Relaxed point defects in AlCuO2 (Pna21)

Each is one defect in a periodic cell, named by the atoms that it adds and removes. Nearby atoms may have rearranged, and its site needn't be the most stable one. Unless it was free, the lattice is the bulk crystal's, which may come from another functional.

One Cu vacancy (Al16Cu15O32, charge -1), loosely relaxed in r2SCAN:
63
Lattice="-5.221 -6.3821 5.2725 5.221 -6.3821 5.2725 -5.221 6.3821 5.2725" pbc="T T T"
O 0.46 -2.229 2.14
Al -0.435 -0.751 2.562
O -2.823 -2.636 4.335
O -0.253 -0.55 4.299
O 2.166 -5.465 4.788
O -3.068 -5.429 4.802
O -0.446 -4.151 4.771
O -3.081 0.931 4.758
Al -4.778 -5.576 5.215
Al 0.451 -5.621 5.199
Al 3.054 -3.98 5.185
Al -4.792 0.778 5.174
Al -2.187 2.406 5.186
Al -2.143 -3.981 5.263
Cu -4.91 -2.139 5.393
Cu 0.279 -2.142 5.37
Cu -2.33 -1.011 5.411
Cu -4.973 4.228 5.384
O -5.089 -5.771 6.912
O 0.261 -5.833 6.933
O 2.827 -3.741 6.908
O -4.99 0.558 6.909
O -2.429 2.584 6.916
O -2.233 -3.714 6.973
O 0.5 -8.655 7.423
O -2.097 -7.412 7.36
O 3.07 -7.326 7.439
O -4.733 -2.281 7.403
O 0.47 -2.207 7.395
O -2.172 -0.93 7.463
Al -3.05 -8.798 7.82
Al -0.439 -7.185 7.816
Al -5.641 -0.806 7.814
Al -0.455 -0.766 7.842
Al 2.202 -8.805 7.874
Al -3.025 -2.449 7.853
Cu 2.284 -5.323 8.006
Cu -5.616 -4.246 8.043
Cu -0.378 -4.175 7.951
Cu -2.905 1.032 8.036
Cu -5.509 2.142 8.024
O -0.221 -6.966 9.549
O -5.424 -0.586 9.548
O -2.861 -9.025 9.56
O -8.082 -2.624 9.553
O -2.869 -2.646 9.598
O -0.217 -0.55 9.57
O -0.458 -10.488 10.032
O -5.695 -4.115 10.048
O -0.469 -4.137 10.032
O -3.075 -5.448 10.176
Cu -2.419 -7.331 10.526
Al -4.778 -5.586 10.471
Al -2.172 -3.998 10.492
Cu -4.896 -2.166 10.663
Cu -7.57 -1.054 10.673
Cu -2.341 -1.069 10.693
O -5.047 -5.793 12.201
O -2.304 -3.755 12.245
O -2.129 -7.327 12.676
Al -3.054 -8.773 13.092
Cu -2.864 -5.371 13.319
Cu -5.467 -4.215 13.296

One Al vacancy (Al15Cu16O32, charge -3), loosely relaxed in r2SCAN:
63
Lattice="-5.221 -6.3821 5.2725 5.221 -6.3821 5.2725 -5.221 6.3821 5.2725" pbc="T T T"
O 0.388 -2.21 2.337
O -2.218 -0.926 2.32
Al -0.546 -0.778 2.888
O -2.813 -2.641 4.304
O -0.403 -0.665 4.638
O 2.177 -5.413 4.748
O -0.372 -4.094 4.72
O -3.114 0.987 4.739
O -2.864 -5.452 4.796
Al 0.47 -5.598 5.133
Al -2.083 -3.974 5.17
Al 3.117 -3.979 5.193
Cu -4.955 -2.099 5.201
Al -4.819 0.838 5.153
Al -2.161 2.405 5.243
Cu -2.511 -0.923 5.313
Cu 0.64 -2.291 5.393
Cu -5.064 4.595 5.743
O 0.2 -5.793 6.86
O 2.848 -3.792 6.92
O -2.155 -3.717 6.914
O -5.009 0.597 6.877
O -2.596 2.624 6.916
Cu -3.213 -5.416 7.276
O -4.69 -2.169 7.313
O 0.465 -8.562 7.352
O -2.169 -7.346 7.402
O 0.526 -2.28 7.42
O -7.296 -0.991 7.367
O -2.15 -0.983 7.362
O -5.077 -5.789 7.465
Cu -5.252 -3.982 7.461
Al -3.086 -8.759 7.842
Al -0.483 -7.148 7.757
Al -3.016 -2.464 7.802
Al -5.618 -0.751 7.816
Al 2.112 -8.814 7.857
Cu 2.116 -5.366 7.938
Al -0.464 -0.907 7.904
Cu -0.279 -4.182 8.009
Cu -2.686 0.98 7.982
Cu -5.594 2.151 7.969
O -0.268 -6.865 9.484
O -2.961 -2.755 9.508
O -7.956 -2.656 9.537
O -5.319 -0.595 9.518
O -2.874 -9.04 9.565
O -0.544 -0.843 9.601
O -0.545 -4.137 10.005
O -0.425 -10.29 10.124
O -3.122 -5.503 10.238
Cu -8.07 -0.899 10.201
O -5.689 -4.178 10.283
Cu -2.332 -7.338 10.537
Al -2.23 -4.015 10.467
Al -4.819 -5.638 10.625
Cu -4.55 -2.265 10.631
Cu -2.027 -0.713 10.874
O -2.352 -3.733 12.216
O -4.929 -5.901 12.381
Al -2.99 -8.815 13.095
Cu -2.819 -5.391 13.371
Cu -5.265 -4.721 13.813

One Al vacancy (Al15Cu16O32, charge -2, atomic moments summing to 1 μB), loosely relaxed in r2SCAN:
63
Lattice="-5.221 -6.3821 5.2725 5.221 -6.3821 5.2725 -5.221 6.3821 5.2725" pbc="T T T"
O 0.399 -2.221 2.304
O -2.22 -0.938 2.271
Al -0.557 -0.814 2.871
O -2.816 -2.632 4.299
O -0.39 -0.67 4.611
O -0.382 -4.091 4.735
O -3.114 0.995 4.749
O -2.884 -5.443 4.832
O 2.181 -5.419 4.782
Al 0.46 -5.599 5.146
Al -2.093 -3.961 5.183
Al 3.112 -3.97 5.196
Cu -4.942 -2.116 5.196
Al -4.82 0.849 5.17
Al -2.153 2.411 5.243
Cu -2.496 -0.925 5.304
Cu 0.643 -2.305 5.396
Cu -5.025 4.545 5.691
O 0.197 -5.779 6.88
O -2.215 -3.747 6.942
O -4.99 0.591 6.895
O -2.55 2.644 6.924
O 2.931 -3.795 6.953
Cu -3.26 -5.45 7.293
O -4.696 -2.215 7.331
O 0.442 -8.554 7.362
O -2.198 -7.288 7.441
O -5.094 -5.825 7.4
Cu -5.341 -4.026 7.405
O 0.534 -2.284 7.413
O -7.287 -0.994 7.369
O -2.141 -0.974 7.356
Al 2.096 -8.819 7.848
Al -3.076 -8.75 7.849
Al -0.491 -7.132 7.781
Al -3.009 -2.437 7.823
Al -5.605 -0.764 7.82
Al -0.45 -0.895 7.876
Cu 2.104 -5.369 7.964
Cu -0.26 -4.173 8.026
Cu -2.688 0.996 7.989
Cu -5.603 2.14 7.986
O -0.274 -6.861 9.511
O -2.965 -2.733 9.53
O -7.973 -2.644 9.547
O -5.326 -0.598 9.528
O -2.877 -9.031 9.573
O -0.513 -0.846 9.583
O -0.541 -4.114 10.023
O -0.423 -10.301 10.141
O -3.127 -5.493 10.17
O -5.692 -4.185 10.206
Cu -8.04 -0.883 10.165
Al -2.238 -4.013 10.471
Cu -2.329 -7.319 10.554
Al -4.818 -5.633 10.598
Cu -4.576 -2.268 10.644
Cu -1.951 -0.673 10.851
O -2.372 -3.754 12.222
O -4.923 -5.881 12.359
Al -2.983 -8.816 13.096
Cu -2.826 -5.407 13.396
Cu -5.267 -4.715 13.812

One interstitial O atom (Al16Cu16O33, charge -2), loosely relaxed in r2SCAN:
65
Lattice="-5.221 -6.3821 5.2725 5.221 -6.3821 5.2725 -5.221 6.3821 5.2725" pbc="T T T"
O 0.438 -2.318 2.061
Al -0.487 -0.881 2.473
O -0.293 -0.7 4.202
O -3.024 -2.607 4.268
O -3.225 1.071 4.629
O -0.517 -4.021 4.839
O 2.053 -5.254 4.908
O -2.994 -5.186 4.959
Al -4.693 -5.588 5.16
Al 3.096 -3.909 5.228
Al -4.878 0.784 5.214
Al -2.188 2.424 5.181
Al 0.372 -5.494 5.251
Cu 0.671 -2.266 5.326
Cu -2.447 -0.529 5.342
Cu -4.729 -2.157 5.373
Al -2.134 -3.585 5.486
O -1.743 -1.88 6.436
O -5.064 -5.89 6.853
O -2.447 2.555 6.905
O 0.199 -5.792 6.991
O -4.976 0.664 6.959
O -2.405 -4.019 7.233
O -2.176 -7.385 7.311
O 3.03 -7.425 7.283
O 0.387 -8.626 7.386
O 0.638 -2.299 7.383
O -4.621 -2.148 7.369
O -7.239 -0.903 7.415
Al -3.089 -8.818 7.755
Al 2.085 -8.843 7.822
Al -0.514 -7.169 7.821
Cu 2.163 -5.388 7.808
Al -0.554 -0.98 7.771
Cu -2.682 0.873 7.838
Cu -0.381 -3.974 7.931
Al -2.929 -2.406 7.893
Al -5.531 -0.733 7.872
Cu -5.534 -4.343 8.03
Cu -3.108 -5.636 8.076
Cu -5.638 2.244 8.082
Cu -7.976 0.933 8.241
O -2.212 -0.851 8.572
O 0.214 -0.615 9.437
O -2.784 -8.987 9.49
O -0.338 -6.928 9.561
O -3.19 -2.971 9.579
O -7.919 -2.529 9.608
O -5.409 -0.516 9.615
O -0.461 -10.556 9.985
O -5.757 -4.279 10.01
O -3.156 -5.656 10.145
O -0.642 -4.186 10.109
Cu -0.055 -2.344 10.186
Cu -7.545 -0.69 10.338
Al -4.892 -5.761 10.435
Al -2.362 -4.134 10.536
Cu -2.26 -0.888 10.567
Cu -2.215 -7.47 10.694
Cu -4.623 -2.199 10.658
O -5.177 -5.954 12.144
O -2.166 -10.088 12.266
O -2.478 -3.872 12.27
Al -2.909 -8.744 13.15
Cu -5.457 -4.413 13.287

One interstitial Cu atom (Al16Cu17O32, charge +1), loosely relaxed in r2SCAN:
65
Lattice="-5.221 -6.3821 5.2725 5.221 -6.3821 5.2725 -5.221 6.3821 5.2725" pbc="T T T"
O 0.442 -2.239 2.107
Al -0.44 -0.76 2.543
O -2.89 -2.544 4.328
O -0.198 -0.562 4.269
O 2.137 -5.437 4.843
O -3.189 -5.292 4.788
O -0.512 -4.121 4.783
O -3.097 0.865 4.77
Al 0.421 -5.56 5.22
Al -4.922 -5.501 5.152
Al -2.195 -3.867 5.221
Al 2.982 -3.937 5.25
Al -4.81 0.805 5.173
Al -2.211 2.305 5.244
Cu -4.979 -2.146 5.392
Cu 0.258 -2.115 5.414
Cu -2.305 -1.005 5.437
Cu -4.939 4.291 5.379
Cu -2.728 -6.498 6.152
O -5.068 -5.76 6.89
O 0.143 -5.846 6.927
O -5.011 0.623 6.901
O 2.845 -3.767 6.989
O -2.363 -3.695 6.966
O -2.402 2.563 6.966
O 0.476 -8.642 7.431
O 3.063 -7.291 7.432
O 0.425 -2.26 7.43
O -4.762 -2.246 7.397
O -7.391 -0.966 7.465
O -2.175 -0.885 7.45
O -2.151 -7.468 7.577
Al -5.645 -0.754 7.747
Al -0.455 -0.771 7.829
Al -3.125 -8.901 7.908
Al 2.183 -8.76 7.866
Al -0.443 -7.206 7.873
Al -3.067 -2.352 7.86
Cu 2.325 -5.382 8.021
Cu -0.287 -4.251 8.024
Cu -5.54 -4.18 8.03
Cu -5.553 2.168 8.042
Cu -2.94 1.041 8.11
Cu -2.889 -5.12 8.18
O -5.32 -0.523 9.487
O -0.289 -6.943 9.596
O -8.181 -2.726 9.625
O -2.879 -2.606 9.604
O -0.269 -0.531 9.558
O -3.009 -9.008 9.66
O -0.561 -10.417 10.001
O -0.464 -4.09 10.034
Cu -6.787 -1.537 9.987
O -3.058 -5.406 10.102
O -5.726 -4.174 10.058
Al -4.775 -5.614 10.481
Al -2.142 -3.934 10.538
Cu -2.291 -7.391 10.663
Cu -4.596 -2.425 10.711
Cu -2.281 -0.991 10.69
O -4.967 -5.808 12.219
O -2.33 -3.741 12.275
Al -3.103 -8.823 13.138
Cu -2.913 -5.423 13.237
Cu -5.53 -4.204 13.255

One interstitial Al atom (Al17Cu16O32, charge +3), loosely relaxed in r2SCAN:
65
Lattice="-5.221 -6.3821 5.2725 5.221 -6.3821 5.2725 -5.221 6.3821 5.2725" pbc="T T T"
O 0.449 -2.236 2.108
Al -0.49 -0.803 2.566
O -2.94 -2.732 4.217
O -0.218 -0.545 4.271
O 2.116 -5.482 4.696
O -0.49 -4.1 4.719
O -3.029 0.937 4.823
Al 0.411 -5.582 5.125
Al 3.047 -4.061 5.123
Al -4.808 -5.618 5.21
Al -4.737 0.857 5.205
Al -2.147 -3.895 5.251
Cu -4.856 -2.21 5.329
Cu 0.123 -2.18 5.325
Cu -2.353 -1.117 5.278
Al -2.171 2.425 5.255
O -3.03 -5.451 5.377
Cu -4.983 4.336 5.392
O 0.183 -5.759 6.862
O 2.819 -3.798 6.879
O -5.003 0.569 6.913
O -4.871 -5.784 7.049
O -2.305 2.729 6.972
O -2.411 -3.795 7.073
O 0.394 -8.645 7.348
O -4.751 -2.239 7.346
O -2.097 -0.86 7.255
O 3.029 -7.337 7.434
Al -3.117 -5.449 7.409
O 0.428 -2.249 7.363
O -7.419 -1.066 7.514
O -2.244 -7.091 7.567
Al -0.403 -7.143 7.743
Al -0.393 -0.703 7.726
Al 2.104 -8.842 7.753
Al -3.071 -8.72 7.827
Al -3.041 -2.256 7.778
Al -5.66 -0.798 7.805
Al 2.059 -2.567 7.944
Cu -2.842 1.027 7.936
Cu -0.173 -4.208 8.001
Cu -5.966 -3.945 8.024
Cu -5.43 2.167 7.971
Cu 2.269 -5.378 8.078
O -3.284 -5.048 9.365
O -2.85 -9.047 9.537
O -0.116 -6.923 9.504
O -2.845 -2.346 9.503
O -5.539 -0.548 9.534
O -0.158 -0.522 9.466
Cu -1.875 -6.234 9.735
O -8.206 -2.654 9.676
O -0.451 -10.538 10.041
O -0.484 -4.085 9.986
O -5.72 -4.037 9.991
Cu -7.656 -0.89 10.22
Al -4.805 -5.496 10.324
Al -2.202 -3.747 10.281
Cu -4.997 -2.103 10.616
Cu -2.265 -0.911 10.725
Cu -2.661 -7.911 11.001
O -2.539 -3.782 12.006
O -4.883 -5.752 12.071
Cu -2.675 -5.618 12.465
Cu -5.598 -4.246 13.256

Cu in place of one O atom (Al16Cu17O31, charge +1), loosely relaxed in r2SCAN:
64
Lattice="-5.221 -6.3821 5.2725 5.221 -6.3821 5.2725 -5.221 6.3821 5.2725" pbc="T T T"
O 0.426 -2.312 2.172
Al -0.492 -0.881 2.665
O -2.93 -2.712 4.31
O -0.34 -0.701 4.411
O -3.051 -5.498 4.744
O 2.123 -5.464 4.733
O -3.153 0.919 4.714
O -0.484 -4.127 4.801
Al 3.041 -3.999 5.107
Al -4.754 -5.651 5.179
Al 0.427 -5.588 5.21
Al -2.189 -4.015 5.245
Al -4.848 0.803 5.179
Al -2.232 2.331 5.223
Cu -4.815 -2.216 5.32
Cu -2.378 -1.03 5.293
Cu 0.533 -2.265 5.372
Cu -4.95 4.225 5.454
O 2.886 -3.845 6.88
O -4.965 0.638 6.927
O -2.41 2.602 6.946
O 0.242 -5.83 6.959
O -2.406 -3.854 6.99
Cu -5.942 -4.978 7.212
O -2.038 -0.953 7.326
O 0.38 -8.638 7.432
O 3.032 -7.475 7.443
O -2.231 -7.282 7.404
O 0.541 -2.302 7.411
O -4.654 -2.134 7.403
Cu -3.683 -5.543 7.623
Al 2.083 -8.922 7.836
Al -3.071 -8.793 7.823
Al -2.928 -2.387 7.82
Al -0.35 -0.828 7.799
Al -5.641 -0.698 7.826
Al -0.525 -7.15 7.863
Cu 2.199 -5.638 7.893
Cu -0.241 -4.164 7.983
Cu -2.846 0.938 7.962
Cu -5.606 2.144 8.06
Cu -5.197 -3.37 8.721
O -7.996 -2.68 9.54
O -0.234 -0.617 9.547
O -2.862 -9.003 9.555
O -0.345 -6.951 9.603
O -2.831 -2.523 9.573
O -5.481 -0.549 9.575
O -3.154 -5.41 9.826
O -0.458 -10.559 10.001
O -0.512 -4.109 10.01
O -5.742 -4.285 10.198
Al -2.242 -3.975 10.374
Al -4.76 -5.725 10.482
Cu -2.306 -7.257 10.597
Cu -7.63 -1.077 10.643
Cu -1.972 -0.816 10.713
Cu -4.991 -2.003 10.763
O -2.476 -3.827 12.116
O -4.827 -5.87 12.237
O -2.085 -7.388 12.63
Al -2.968 -8.848 13.082
Cu -5.57 -4.267 13.225
Cu -2.894 -5.385 13.274

Cu in place of one O atom (Al16Cu17O31, charge -1), loosely relaxed in r2SCAN:
64
Lattice="-5.221 -6.3821 5.2725 5.221 -6.3821 5.2725 -5.221 6.3821 5.2725" pbc="T T T"
Cu -1.559 0.687 1.608
O 0.525 -2.344 2.143
O -2.024 -1.111 2.401
Al -0.298 -0.896 2.757
O -2.927 -2.681 4.416
O -0.238 -0.669 4.494
O 2.105 -5.372 4.691
O -0.513 -4.17 4.786
O -3.085 0.988 4.767
O -3.144 -5.419 4.851
Al 3.054 -3.92 5.136
Al -2.11 2.424 5.149
Al 0.427 -5.615 5.179
Al -4.789 0.806 5.236
Al -4.87 -5.541 5.321
Al -2.188 -4.001 5.299
Cu 0.433 -2.396 5.342
Cu -2.329 -0.94 5.332
Cu -4.84 -2.19 5.363
Cu -4.93 4.395 5.466
O 0.216 -5.812 6.92
O 2.832 -3.725 6.887
O -2.269 2.618 6.891
O -4.908 0.537 6.969
O -2.291 -3.824 7.054
O 0.5 -8.603 7.435
O -2.134 -7.322 7.396
O 0.512 -2.171 7.408
O -2.094 -0.971 7.404
O -7.311 -0.938 7.396
O -4.7 -2.282 7.462
Cu -3.473 -5.75 7.611
Al -2.978 -8.829 7.796
Al -0.436 -7.162 7.847
Cu -5.244 -4.278 7.824
Al -0.397 -0.718 7.809
Al 2.17 -8.875 7.936
Al -2.985 -2.424 7.877
Al -5.619 -0.808 7.858
Cu -2.978 0.969 7.917
Cu -0.443 -3.955 8.037
Cu -5.676 2.166 7.992
Cu 1.677 -5.262 8.121
O -2.852 -8.957 9.538
O -0.182 -0.512 9.539
O -0.269 -6.907 9.583
O -8.028 -2.614 9.55
O -2.846 -2.601 9.629
O -5.482 -0.604 9.601
O -5.655 -4.177 9.945
O -0.461 -10.438 9.965
O -3.051 -5.43 9.999
O -0.458 -4.096 10.122
Al -4.733 -5.605 10.457
Al -2.174 -3.987 10.497
Cu -2.18 -0.889 10.487
Cu -2.187 -7.298 10.604
Cu -4.797 -2.252 10.637
Cu -7.561 -0.935 10.558
O -4.922 -5.761 12.198
O -2.381 -3.806 12.242
Al -3.02 -8.759 13.099
Cu -5.532 -4.168 13.235
Cu -2.9 -5.443 13.351

Cu in place of one O atom (Al16Cu17O31, charge -3), loosely relaxed in r2SCAN:
64
Lattice="-5.221 -6.3821 5.2725 5.221 -6.3821 5.2725 -5.221 6.3821 5.2725" pbc="T T T"
O 0.521 -2.196 2.257
Al -0.444 -0.762 2.598
O -2.888 -2.687 4.192
O -0.419 -0.557 4.342
O -0.44 -4.137 4.779
O 2.188 -5.461 4.892
O -3.01 -5.443 4.907
O -3.107 0.904 4.859
Al -2.155 -3.952 5.131
Al -4.71 -5.561 5.199
Al 0.479 -5.565 5.272
Al 3.12 -4.03 5.305
Cu -2.296 -0.97 5.321
Al -4.828 0.812 5.263
Al -2.162 2.32 5.298
Cu -4.719 -2.183 5.35
Cu -4.785 4.304 5.386
Cu 0.053 -2.214 5.473
O -2.31 -3.441 6.778
O -5.027 -5.814 6.913
O 0.282 -5.768 7.004
O 2.855 -3.738 7.028
O -5.048 0.546 7
O -2.352 2.56 7.019
O 0.509 -8.598 7.338
O -2.052 -7.462 7.445
O 3.097 -7.342 7.397
O -4.738 -2.182 7.436
O 0.448 -2.216 7.497
O -2.142 -0.83 7.477
O -7.38 -1.011 7.749
Al 2.185 -8.811 7.753
Al -0.385 -7.166 7.849
Al -0.421 -0.711 7.819
Al -3.003 -8.842 7.907
Cu -3.514 -4.987 7.928
Al -3.036 -2.297 7.881
Cu -5.393 2.28 7.939
Cu 2.257 -5.495 8.039
Cu -5.744 -4.003 8.04
Al -5.679 -0.784 7.954
Cu -1.061 -4.519 8.053
Cu -3.056 0.946 8.061
O -0.187 -0.473 9.541
O -2.82 -9.166 9.612
O -0.17 -6.95 9.583
Cu -2.299 -5.912 9.574
O -2.863 -2.413 9.643
O -8.105 -2.711 9.722
O -5.396 -0.54 9.67
O -0.412 -10.485 10.1
O -5.684 -4.201 10.127
O -0.23 -3.938 10.25
Al -4.675 -5.675 10.434
Al -1.992 -3.766 10.362
Cu -5.053 -2.333 10.475
Cu -7.558 -0.948 10.643
Cu -1.953 -0.871 10.624
Cu -2.916 -7.665 10.793
Cu -2.742 -5.665 11.94
O -2.282 -3.715 12.134
O -5.048 -5.714 12.213
Al -3.112 -8.838 13.278
Cu -5.611 -4.084 13.283

Cu in place of one O atom (Al16Cu17O31, charge -2, atomic moments summing to 0.6 μB), loosely relaxed in r2SCAN:
64
Lattice="-5.221 -6.3821 5.2725 5.221 -6.3821 5.2725 -5.221 6.3821 5.2725" pbc="T T T"
O 0.52 -2.199 2.245
Al -0.441 -0.767 2.601
O -2.883 -2.671 4.187
O -0.413 -0.56 4.345
O -0.444 -4.137 4.768
O -3.084 0.902 4.848
O 2.18 -5.457 4.888
O -3.024 -5.445 4.889
Al -2.162 -3.956 5.113
Al -4.721 -5.557 5.206
Al 0.47 -5.567 5.274
Al 3.111 -4.026 5.308
Cu -4.718 -2.161 5.343
Cu -2.307 -0.987 5.323
Al -4.796 0.812 5.276
Al -2.144 2.322 5.299
Cu -4.8 4.294 5.374
Cu 0.048 -2.217 5.48
O -2.324 -3.447 6.762
O -5.03 -5.798 6.932
O 0.287 -5.762 7.01
O 2.869 -3.755 7.039
O -5.033 0.549 7.009
O -2.356 2.559 7.018
O 0.501 -8.593 7.35
O -2.06 -7.457 7.434
O 3.099 -7.332 7.394
O -4.745 -2.189 7.422
O 0.456 -2.214 7.496
O -2.142 -0.83 7.462
Al 2.184 -8.804 7.745
O -7.373 -1.017 7.698
Al -0.426 -0.719 7.842
Al -3.004 -8.839 7.909
Al -0.394 -7.158 7.852
Cu -3.464 -5.029 7.868
Al -3.039 -2.295 7.86
Cu -5.388 2.276 7.942
Cu -1.058 -4.518 8.042
Al -5.674 -0.785 7.951
Cu 2.262 -5.49 8.052
Cu -5.713 -4.003 8.072
Cu -3.013 0.96 8.085
O -2.818 -9.146 9.622
O -0.215 -6.92 9.597
Cu -2.293 -5.916 9.572
O -2.871 -2.419 9.621
O -0.206 -0.484 9.569
O -8.082 -2.708 9.716
O -5.405 -0.546 9.671
O -0.418 -10.478 10.11
O -5.662 -4.215 10.123
O -0.23 -3.957 10.242
Al -1.989 -3.753 10.352
Al -4.681 -5.698 10.477
Cu -5.055 -2.333 10.466
Cu -7.572 -0.944 10.642
Cu -1.983 -0.89 10.637
Cu -2.935 -7.653 10.805
Cu -2.76 -5.651 11.956
O -2.285 -3.712 12.123
O -5.063 -5.712 12.245
Al -3.1 -8.843 13.273
Cu -5.607 -4.08 13.3

Cu in place of one Al atom (Al15Cu17O32, charge -2), loosely relaxed in r2SCAN:
64
Lattice="-5.221 -6.3821 5.2725 5.221 -6.3821 5.2725 -5.221 6.3821 5.2725" pbc="T T T"
O 0.434 -2.251 2.23
O -2.174 -0.94 2.211
Al -0.457 -0.749 2.625
O -2.802 -2.654 4.3
O -0.323 -0.565 4.372
O -2.686 -5.504 4.794
O 2.187 -5.408 4.789
O -0.36 -4.055 4.789
O -3.111 0.959 4.752
Cu -4.598 -5.922 5.043
Al 0.475 -5.575 5.178
Al -2.082 -3.953 5.244
Al 3.116 -3.95 5.199
Al -4.821 0.818 5.164
Al -2.191 2.407 5.21
Cu 0.41 -2.154 5.34
Cu -4.978 -2.132 5.325
Cu -2.437 -1 5.324
Cu -4.994 4.342 5.543
O 0.215 -5.796 6.904
O 2.849 -3.737 6.928
O -5.034 0.595 6.889
O -2.491 2.608 6.916
O -2.291 -3.724 6.975
O -4.942 -5.782 7.107
O -2.23 -0.95 7.34
O 0.486 -8.602 7.386
O -2.145 -7.357 7.416
O 0.486 -2.256 7.37
O -4.779 -2.244 7.375
Al -0.445 -7.165 7.793
Al -3.091 -2.421 7.841
Al -0.517 -0.859 7.779
Al -5.647 -0.769 7.815
Al -3.059 -8.794 7.852
Al 2.158 -8.812 7.854
Cu -3.127 -5.399 7.937
Cu 2.338 -5.335 7.989
Cu -5.535 -4.181 8.029
Cu -0.324 -4.21 8.006
Cu -5.464 2.138 8.044
Cu -2.813 1.028 8.053
Cu -8.001 1.084 8.132
O -0.259 -6.904 9.523
O -8.047 -2.648 9.543
O -0.572 -0.879 9.498
O -5.318 -0.557 9.516
O -2.885 -9.002 9.587
O -2.969 -2.652 9.573
O -0.436 -10.316 10.03
O -0.518 -4.114 10.016
O -3.103 -5.448 10.078
O -5.708 -4.118 10.098
Al -4.815 -5.589 10.483
Al -2.218 -3.96 10.455
Cu -2.351 -7.366 10.625
Cu -7.767 -1.022 10.612
Cu -4.816 -2.121 10.654
Cu -2.081 -0.882 10.76
O -5.063 -5.85 12.199
O -2.398 -3.764 12.193
O -2.135 -7.312 12.682
Al -3.042 -8.771 13.099
Cu -5.332 -4.554 13.574

Cu in place of one Al atom (Al15Cu17O32, charge -1, atomic moments summing to 1 μB), relaxed in r2SCAN:
64
Lattice="-5.221 -6.3821 5.2725 5.221 -6.3821 5.2725 -5.221 6.3821 5.2725" pbc="T T T"
O 0.453 -2.231 2.203
O -2.133 -0.93 2.154
Al -0.439 -0.748 2.649
O -2.835 -2.642 4.278
O -0.32 -0.577 4.392
O -2.909 -5.504 4.738
O 2.16 -5.429 4.786
O -0.437 -4.106 4.783
O -3.111 0.951 4.75
Al 0.447 -5.594 5.185
Al -2.172 -3.995 5.2
Al 3.08 -3.969 5.207
Al -4.819 0.814 5.174
Al -2.191 2.401 5.205
Cu -4.974 -2.217 5.29
Cu 0.363 -2.199 5.318
Cu -2.404 -1.012 5.314
Cu -4.852 -5.904 5.413
Cu -4.948 4.3 5.494
O 0.234 -5.802 6.919
O 2.874 -3.769 6.948
O -2.351 -3.727 6.934
O -5.024 0.598 6.901
O -2.472 2.605 6.915
O -4.864 -5.7 7.3
O 0.488 -2.309 7.337
O -2.19 -0.943 7.333
O 0.495 -8.598 7.373
O -2.134 -7.361 7.405
O -4.766 -2.206 7.374
Al -0.469 -0.874 7.719
Al -3.044 -8.8 7.849
Al 2.173 -8.788 7.822
Al -0.436 -7.17 7.811
Al -3.073 -2.398 7.834
Al -5.668 -0.75 7.826
Cu -2.902 -5.382 7.98
Cu 2.252 -5.358 7.998
Cu -0.36 -4.229 8.017
Cu -5.533 -4.014 8.001
Cu -2.825 1.025 8.042
Cu -5.503 2.146 8.044
O -0.387 -0.822 9.439
O -5.389 -0.571 9.542
O -2.88 -9.012 9.587
O -0.257 -6.929 9.553
O -8.07 -2.639 9.563
O -2.919 -2.6 9.574
O -0.491 -4.089 10.035
O -0.449 -10.406 10.07
O -3.094 -5.435 10.057
O -5.71 -4.138 10.071
Al -2.207 -3.947 10.441
Al -4.8 -5.591 10.482
Cu -2.351 -7.38 10.632
Cu -4.859 -2.162 10.635
Cu -7.745 -0.956 10.574
Cu -1.939 -0.826 10.682
O -5.001 -5.837 12.207
O -2.377 -3.749 12.178
O -2.146 -7.331 12.67
Al -3.044 -8.796 13.103
Cu -2.799 -5.289 13.356
Cu -5.354 -4.538 13.566

Al in place of one O atom (Al17Cu16O31, charge +1), relaxed in r2SCAN:
64
Lattice="-5.221 -6.3821 5.2725 5.221 -6.3821 5.2725 -5.221 6.3821 5.2725" pbc="T T T"
O 0.378 -2.127 2.234
O -2.237 -0.607 2.298
Al -0.432 -0.575 2.69
O -2.746 -2.613 4.23
O -0.24 -0.573 4.443
O -3.035 -5.435 4.555
O -0.402 -4.315 4.587
Al -2.092 -4.024 5.019
Al 0.396 -5.788 5.108
O -3.02 0.926 5.053
Al -4.673 -5.576 5.218
Al 3.158 -3.943 5.165
O 2.168 -5.458 5.269
Cu 0.364 -2.429 5.27
Cu -2.22 -1.01 5.286
Al -2.104 2.43 5.284
Cu -4.622 -2.232 5.385
Al -4.693 0.558 5.527
Cu -4.959 4.54 5.598
O 0.343 -6.121 6.849
O -2.24 -3.917 6.786
O 3.151 -3.919 6.977
O -2.398 2.707 7.015
O 0.763 -1.925 7.184
Al 2.012 -5.42 7.269
Cu -0.348 -3.852 7.267
O -7.108 -1.226 7.345
O -1.944 -1.031 7.346
O -4.72 0.357 7.267
O -4.55 -2.487 7.421
O 0.456 -8.657 7.523
O -2.167 -7.308 7.493
Cu -3.452 -5.74 7.473
Cu -5.362 -4.471 7.541
Cu -2.634 0.822 7.644
Al -2.815 -2.543 7.734
Al 2.189 -8.639 7.81
Al -0.261 -0.657 7.785
Cu -5.867 2.125 7.796
Al -3.128 -8.746 7.935
Al -5.479 -1.073 7.933
Al -0.476 -7.218 7.977
Cu 0.936 -4.211 9.035
O -2.514 -2.663 9.454
O -2.896 -9.043 9.643
O -7.994 -2.605 9.625
O -0.181 -0.52 9.552
O -0.206 -7.007 9.704
O -5.469 -0.831 9.656
O -3.035 -5.37 9.895
O -0.382 -10.517 10.013
O -5.679 -4.139 9.961
Cu -2.465 -0.866 10.059
Al -4.719 -5.532 10.442
O -0.323 -4.276 10.542
Al -2.051 -3.999 10.469
Cu -7.656 -0.881 10.619
Cu -4.933 -2.434 10.783
Cu -2.285 -6.85 10.9
O -2.363 -3.563 12.148
O -4.835 -5.632 12.209
Cu -2.801 -5.576 13.009
Al -2.954 -8.939 13.116
Cu -5.726 -4.159 13.268
